Relaxed crystal structures

InMo6S8 (R-3), relaxed in r2SCAN+rVV10:
{"group": "R-3", "cell": {"a": 9.327, "c": 10.887}, "sites": [["In", "3a", 0, 0, 0], ["Mo", "18f", 0.0166, 0.1739, 0.3987], ["S", "6c", 0, 0, 0.2312], ["S", "18f", 0.0086, 0.3837, 0.2551]]}

In2MoS2 (R3m), relaxed in r2SCAN+rVV10:
{"group": "R3m", "cell": {"a": 3.17, "c": 37.447}, "sites": [["Mo", "3a", 0, 0, 0.3333], ["S", "3a", 0, 0, 0.0418], ["S", "3a", 0, 0, 0.9582], ["In", "3a", 0, 0, 0.1273], ["In", "3a", 0, 0, 0.8722]]}

Na5InS2 (P4/nmm), relaxed in r2SCAN+rVV10:
{"group": "P4/nmm", "origin": 1, "cell": {"a": 4.543, "c": 18.323}, "sites": [["In", "2c", 0, 0.5, -0.005], ["Na", "4f", 0, 0, 0.1408], ["S", "2c", 0, 0.5, 0.2333], ["Na", "4f", 0, 0, 0.3222], ["S", "2c", 0, 0.5, 0.589], ["Na", "2b", 0, 0, 0.5]]}

Li5InS2 (P4/nmm), relaxed in r2SCAN+rVV10:
{"group": "P4/nmm", "origin": 1, "cell": {"a": 4.033, "c": 16.396}, "sites": [["In", "2c", 0, 0.5, -0.0252], ["Li", "4f", 0, 0, 0.1544], ["S", "2c", 0, 0.5, 0.241], ["Li", "4f", 0, 0, 0.3276], ["S", "2c", 0, 0.5, 0.5863], ["Li", "2b", 0, 0, 0.5]]}

Na16In2S7 (I4/mmm), relaxed in r2SCAN+rVV10:
{"group": "I4/mmm", "cell": {"a": 4.555, "c": 56.165}, "sites": [["In", "4e", 0, 0, 0.2482], ["S", "2a", 0, 0, 0], ["S", "4e", 0, 0, 0.442], ["S", "4e", 0, 0, 0.1159], ["S", "4e", 0, 0, 0.3262], ["Na", "8g", 0, 0.5, 0.029], ["Na", "8g", 0, 0.5, 0.087], ["Na", "8g", 0, 0.5, 0.1449], ["Na", "8g", 0, 0.5, 0.204]]}

Na16In4S7 (Cmmm), relaxed in r2SCAN+rVV10:
{"group": "Cmmm", "cell": {"a": 4.585, "b": 60.18, "c": 4.574}, "sites": [["In", "4i", 0, 0.2303, 0], ["In", "4j", 0, 0.2683, 0.5], ["S", "2a", 0, 0, 0], ["S", "4j", 0, 0.4461, 0.5], ["S", "4i", 0, 0.1078, 0], ["S", "4j", 0, 0.3384, 0.5], ["Na", "4j", 0, 0.027, 0.5], ["Na", "4j", 0, 0.0809, 0.5], ["Na", "4j", 0, 0.1348, 0.5], ["Na", "4j", 0, 0.1898, 0.5], ["Na", "4i", 0, 0.4731, 0], ["Na", "4i", 0, 0.4191, 0], ["Na", "4i", 0, 0.3653, 0], ["Na", "4i", 0, 0.3104, 0]]}

Na5In2S2 (Cmcm), relaxed in r2SCAN+rVV10:
{"group": "Cmcm", "cell": {"a": 4.582, "b": 40.618, "c": 4.586}, "sites": [["In", "4c", 0, 0.9733, 0.25], ["In", "4c", 0, 0.529, 0.25], ["Na", "4c", 0, 0.0887, 0.25], ["Na", "4c", 0, 0.411, 0.25], ["Na", "4c", 0, 0.1702, 0.25], ["Na", "4c", 0, 0.3297, 0.25], ["Na", "4c", 0, 0.25, 0.25], ["S", "4c", 0, 0.8696, 0.25], ["S", "4c", 0, 0.7101, 0.25]]}

Li16In2S7 (I4/mmm), relaxed in r2SCAN:
{"group": "I4/mmm", "cell": {"a": 4.05, "c": 49.794}, "sites": [["In", "4e", 0, 0, 0.2431], ["S", "2a", 0, 0, 0], ["S", "4e", 0, 0, 0.443], ["S", "4e", 0, 0, 0.114], ["S", "4e", 0, 0, 0.329], ["Li", "8g", 0, 0.5, 0.0285], ["Li", "8g", 0, 0.5, 0.0855], ["Li", "8g", 0, 0.5, 0.1424], ["Li", "8g", 0, 0.5, 0.1998]]}

Na16In2S7 (P4/mmm), relaxed in r2SCAN+rVV10:
{"group": "P4/mmm", "cell": {"a": 4.568, "c": 27.89}, "sites": [["In", "1a", 0, 0, 0], ["In", "1c", 0.5, 0.5, 0], ["Na", "4i", 0, 0.5, 0.0907], ["Na", "4i", 0, 0.5, 0.2088], ["Na", "4i", 0, 0.5, 0.3253], ["Na", "4i", 0, 0.5, 0.4418], ["S", "2g", 0, 0, 0.1506], ["S", "2h", 0.5, 0.5, 0.267], ["S", "2g", 0, 0, 0.3835], ["S", "1d", 0.5, 0.5, 0.5]]}

Na7InS3 (I4/mmm), relaxed in r2SCAN+rVV10:
{"group": "I4/mmm", "cell": {"a": 4.576, "c": 49.053}, "sites": [["In", "2a", 0, 0, 0], ["In", "2b", 0, 0, 0.5], ["Na", "8g", 0, 0.5, 0.0507], ["Na", "8g", 0, 0.5, 0.1177], ["Na", "8g", 0, 0.5, 0.1839], ["Na", "4d", 0, 0.5, 0.25], ["S", "4e", 0, 0, 0.0847], ["S", "4e", 0, 0, 0.3493], ["S", "4e", 0, 0, 0.2169]]}

Na7InS3 (I4/mmm), relaxed in PBEsol:
{"group": "I4/mmm", "cell": {"a": 4.586, "c": 49.187}, "sites": [["In", "2a", 0, 0, 0], ["In", "2b", 0, 0, 0.5], ["Na", "8g", 0, 0.5, 0.0508], ["Na", "8g", 0, 0.5, 0.1176], ["Na", "8g", 0, 0.5, 0.1838], ["Na", "4d", 0, 0.5, 0.25], ["S", "4e", 0, 0, 0.0846], ["S", "4e", 0, 0, 0.3493], ["S", "4e", 0, 0, 0.2169]]}

Na7InS3 (I4/mmm), relaxed in r2SCAN:
{"group": "I4/mmm", "cell": {"a": 4.599, "c": 49.265}, "sites": [["In", "2a", 0, 0, 0], ["In", "2b", 0, 0, 0.5], ["Na", "8g", 0, 0.5, 0.0508], ["Na", "8g", 0, 0.5, 0.1177], ["Na", "8g", 0, 0.5, 0.1839], ["Na", "4d", 0, 0.5, 0.25], ["S", "4e", 0, 0, 0.0847], ["S", "4e", 0, 0, 0.3492], ["S", "4e", 0, 0, 0.2169]]}

Na7InS3 (P4/nmm), relaxed in r2SCAN+rVV10:
{"group": "P4/nmm", "origin": 1, "cell": {"a": 4.57, "c": 49.1}, "sites": [["In", "2c", 0, 0.5, 0.0495], ["In", "2c", 0, 0.5, 0.9489], ["Na", "2a", 0, 0, 0], ["Na", "2b", 0, 0, 0.5], ["Na", "4f", 0, 0, 0.102], ["Na", "4f", 0, 0, 0.1693], ["Na", "4f", 0, 0, 0.2354], ["Na", "4f", 0, 0, 0.3016], ["Na", "4f", 0, 0, 0.3677], ["Na", "4f", 0, 0, 0.4339], ["S", "2c", 0, 0.5, 0.1362], ["S", "2c", 0, 0.5, 0.7977], ["S", "2c", 0, 0.5, 0.2685], ["S", "2c", 0, 0.5, 0.6654], ["S", "2c", 0, 0.5, 0.4008], ["S", "2c", 0, 0.5, 0.5331]]}

Na7InS3 (P-3m1), relaxed in r2SCAN+rVV10:
{"group": "P-3m1", "cell": {"a": 4.56, "c": 29.647}, "sites": [["In", "2d", "1/3", "2/3", 0.0277], ["Na", "2d", "1/3", "2/3", 0.9126], ["Na", "2d", "1/3", "2/3", 0.1515], ["Na", "2c", 0, 0, 0.215], ["Na", "2d", "1/3", "2/3", 0.7219], ["Na", "2d", "1/3", "2/3", 0.3418], ["Na", "2c", 0, 0, 0.4048], ["Na", "2d", "1/3", "2/3", 0.5315], ["S", "2d", "1/3", "2/3", 0.8169], ["S", "2c", 0, 0, 0.3099], ["S", "2d", "1/3", "2/3", 0.4367]]}
